Relaxed structures: WSi2N4 on MgPSe3

In the stack, the two sheets are strained by up to about 3% to share a cell.

The stack (Mg6N64P6Se18Si32W16), relaxed in r2SCAN+rVV10:
142
Lattice="11.3272 0 0 -5.6636 9.8097 0 0 0 27.71" pbc="T T F"
Se 3.801 2.121 7.017
Se -0.064 2.19 7.019
Se 7.589 2.232 7.015
Se -1.865 5.391 7.014
Se 1.926 5.499 7.015
Se 5.599 5.458 7.018
Se -0.062 8.728 7.012
Se 3.799 8.66 7.017
Se -3.736 8.77 7.018
P 3.779 -0.001 7.604
P 9.437 3.271 7.604
P 3.774 6.539 7.605
Mg 0 -0.001 8.741
Mg 7.552 0.001 8.669
Mg 1.888 3.271 8.669
Mg 5.663 3.269 8.746
Mg -3.775 6.54 8.669
Mg 0 6.539 8.741
P 9.435 3.274 9.811
P 3.771 6.539 9.812
P -1.882 9.808 9.81
Se 5.634 1.039 10.393
Se 1.955 1.081 10.388
Se 9.41 1.151 10.392
Se -0.042 4.317 10.391
Se 3.748 4.419 10.402
Se 7.609 4.355 10.398
Se 1.944 7.62 10.396
Se 5.62 7.578 10.399
Se -1.905 7.683 10.389
N 1.724 0.987 13.726
N 4.553 0.986 13.708
N 7.39 0.988 13.697
N 10.226 0.986 13.716
N 0.312 3.436 13.713
N 3.141 3.436 13.706
N 5.973 3.439 13.694
N 8.809 3.438 13.697
N -1.108 5.892 13.697
N 1.726 5.89 13.698
N 4.558 5.894 13.698
N 7.389 5.894 13.698
N -2.525 8.349 13.714
N 0.309 8.346 13.696
N 3.146 8.346 13.703
N 5.977 8.348 13.714
Si 0.31 1.804 14.235
Si 3.141 1.804 14.23
Si 5.973 1.805 14.217
Si 8.806 1.804 14.22
Si -1.105 4.257 14.22
Si 1.727 4.256 14.223
Si 4.558 4.257 14.216
Si 7.39 4.257 14.212
Si -2.523 6.711 14.22
Si 0.31 6.709 14.215
Si 3.142 6.71 14.219
Si 5.974 6.711 14.22
Si -3.938 9.164 14.235
Si -1.106 9.162 14.224
Si 1.727 9.163 14.216
Si 4.56 9.162 14.228
N 5.973 1.806 15.948
N -1.107 4.258 15.95
N 4.558 4.258 15.947
N 7.39 4.257 15.945
N -2.522 6.71 15.95
N 0.31 6.71 15.946
N 3.142 6.71 15.949
N 1.726 9.163 15.948
N 0.31 1.805 15.961
N 3.142 1.806 15.958
N 8.805 1.806 15.95
N 1.727 4.257 15.952
N 5.974 6.71 15.95
N -3.938 9.163 15.961
N -1.105 9.163 15.953
N 4.558 9.162 15.956
W 0.31 0.17 17.233
W 3.143 0.17 17.231
W 5.974 0.171 17.226
W 8.805 0.17 17.227
W -1.107 2.623 17.229
W 1.726 2.623 17.231
W 4.559 2.623 17.227
W 7.389 2.623 17.225
W -2.522 5.075 17.225
W 0.31 5.076 17.226
W 3.142 5.075 17.226
W 5.974 5.075 17.224
W -3.938 7.527 17.229
W -1.106 7.527 17.226
W 1.726 7.528 17.225
W 4.558 7.527 17.227
N 0.309 1.806 18.507
N 3.143 1.806 18.506
N 5.974 1.805 18.502
N 8.804 1.805 18.503
N -1.106 4.259 18.503
N 1.726 4.259 18.504
N 4.558 4.258 18.502
N 7.389 4.257 18.502
N -2.521 6.709 18.503
N 0.31 6.71 18.502
N 3.141 6.71 18.503
N 5.973 6.708 18.503
N -3.937 9.161 18.507
N -1.104 9.161 18.504
N 1.726 9.162 18.503
N 4.556 9.161 18.505
Si 0.31 1.805 20.237
Si 3.143 1.805 20.236
Si 5.974 1.804 20.233
Si 8.806 1.805 20.234
Si -1.106 4.257 20.234
Si 1.726 4.257 20.235
Si 4.558 4.257 20.233
Si 7.39 4.257 20.233
Si -2.521 6.709 20.234
Si 0.311 6.709 20.233
Si 3.142 6.709 20.234
Si 5.974 6.709 20.234
Si -3.937 9.161 20.237
Si -1.105 9.162 20.235
Si 1.726 9.162 20.234
Si 4.558 9.162 20.236
N 1.726 0.987 20.755
N 4.559 0.987 20.753
N 7.39 0.987 20.753
N 10.221 0.987 20.754
N 0.31 3.44 20.754
N 3.142 3.44 20.753
N 5.974 3.439 20.752
N 8.806 3.44 20.752
N -1.105 5.892 20.753
N 1.726 5.892 20.753
N 4.558 5.892 20.753
N 7.39 5.892 20.753
N -2.521 8.344 20.754
N 0.311 8.344 20.753
N 3.142 8.344 20.753
N 5.974 8.344 20.754
